Relaxed point defects in AlHf2TaN4 (P63mc)

Each is one defect in a periodic cell, named by the atoms that it adds and removes. Nearby atoms may have rearranged, and its site needn't be the most stable one. Unless it was free, the lattice is the bulk crystal's, which may come from another functional.

One interstitial He atom (Al14HeHf28N56Ta14), relaxed in r2SCAN with the lattice free:
113
Lattice="6.1753 5.3479 0 1.5438 -8.0219 0 0 0 -21.814" pbc="T T T"
Al 1.545 -6.241 -20.08
Al 3.089 -3.567 -20.08
Al 6.176 -3.566 -20.08
Al 1.545 -0.893 -20.08
Al 4.632 -0.893 -20.079
Al 3.089 1.782 -20.079
Al 6.177 1.781 -20.079
N 1.546 -4.458 -19.377
N 4.632 -4.457 -19.377
N 3.088 -1.785 -19.377
N 6.176 -1.784 -19.378
N 1.545 0.89 -19.378
N 4.633 0.89 -19.377
N 6.176 3.564 -19.378
Hf 3.089 -5.351 -17.643
Hf 1.544 -2.675 -17.643
Hf 4.634 -2.674 -17.643
Hf 0.001 -0.001 -17.645
Hf 3.087 0 -17.644
Hf 6.176 -0.003 -17.644
Hf 4.634 2.673 -17.644
N 1.545 -6.241 -16.127
N 3.089 -3.567 -16.128
N 6.177 -3.566 -16.127
N 1.544 -0.893 -16.127
N 4.631 -0.892 -16.127
N 3.09 1.782 -16.127
N 6.177 1.78 -16.127
Ta 6.174 -1.782 -14.85
Ta 1.548 0.891 -14.85
Ta 6.176 3.56 -14.85
Ta 1.545 -4.458 -14.847
Ta 4.632 -4.458 -14.847
Ta 3.089 -1.784 -14.847
Ta 4.633 0.89 -14.848
N 1.546 -6.232 -13.494
N 3.089 -3.567 -13.49
N 6.168 -3.57 -13.494
N 1.552 -0.898 -13.494
N 4.632 -0.892 -13.49
N 3.089 1.781 -13.49
N 6.176 1.781 -13.49
Hf 0.001 -0.001 -12.219
Hf 3.091 -5.351 -12.148
Hf 1.542 -2.676 -12.148
Hf 4.633 -2.673 -12.148
Hf 3.087 0.002 -12.148
Hf 6.174 -0.005 -12.148
Hf 4.636 2.672 -12.148
N 1.546 -4.459 -11.009
N 4.633 -4.456 -11.009
N 3.087 -1.785 -11.009
N 6.153 -1.77 -11.015
N 1.569 0.904 -11.015
N 4.633 0.89 -11.005
N 6.176 3.536 -11.015
He 0.001 -0.001 -9.845
Al 1.553 -4.467 -9.175
Al 4.636 -4.447 -9.175
Al 3.077 -1.786 -9.175
Al 6.131 -1.757 -9.156
Al 1.591 0.916 -9.156
Al 4.633 0.89 -9.175
Al 6.176 3.511 -9.156
N 1.547 -6.235 -8.461
N 3.089 -3.567 -8.468
N 6.17 -3.568 -8.461
N 1.549 -0.897 -8.461
N 4.608 -0.882 -8.462
N 3.11 1.798 -8.462
N 6.18 1.755 -8.462
Hf 3.087 -5.347 -6.721
Hf 1.548 -2.675 -6.721
Hf 4.632 -2.678 -6.721
Hf 0.001 -0.001 -6.732
Hf 3.091 -0.006 -6.721
Hf 6.179 0.003 -6.721
Hf 4.627 2.673 -6.721
N 1.545 -4.46 -5.207
N 4.635 -4.457 -5.207
N 3.087 -1.783 -5.207
N 6.178 -1.786 -5.206
N 1.543 0.89 -5.206
N 4.633 0.89 -5.205
N 6.177 3.566 -5.206
Ta 1.545 -6.241 -3.928
Ta 3.089 -3.567 -3.93
Ta 6.177 -3.566 -3.928
Ta 1.544 -0.892 -3.928
Ta 4.633 -0.893 -3.929
Ta 3.089 1.781 -3.929
Ta 6.176 1.781 -3.929
N 1.545 -4.458 -2.572
N 4.633 -4.458 -2.572
N 3.089 -1.784 -2.572
N 6.176 -1.784 -2.572
N 1.545 0.89 -2.572
N 4.633 0.89 -2.572
N 6.177 3.564 -2.572
Hf 3.089 -5.35 -1.239
Hf 1.545 -2.675 -1.239
Hf 4.633 -2.675 -1.239
Hf 0.001 -0.001 -1.239
Hf 3.089 -0.001 -1.239
Hf 6.176 -0.001 -1.239
Hf 4.633 2.673 -1.239
N 1.545 -6.24 -0.096
N 3.089 -3.567 -0.097
N 6.176 -3.567 -0.096
N 1.545 -0.893 -0.096
N 4.632 -0.893 -0.096
N 3.089 1.781 -0.096
N 6.176 1.781 -0.096
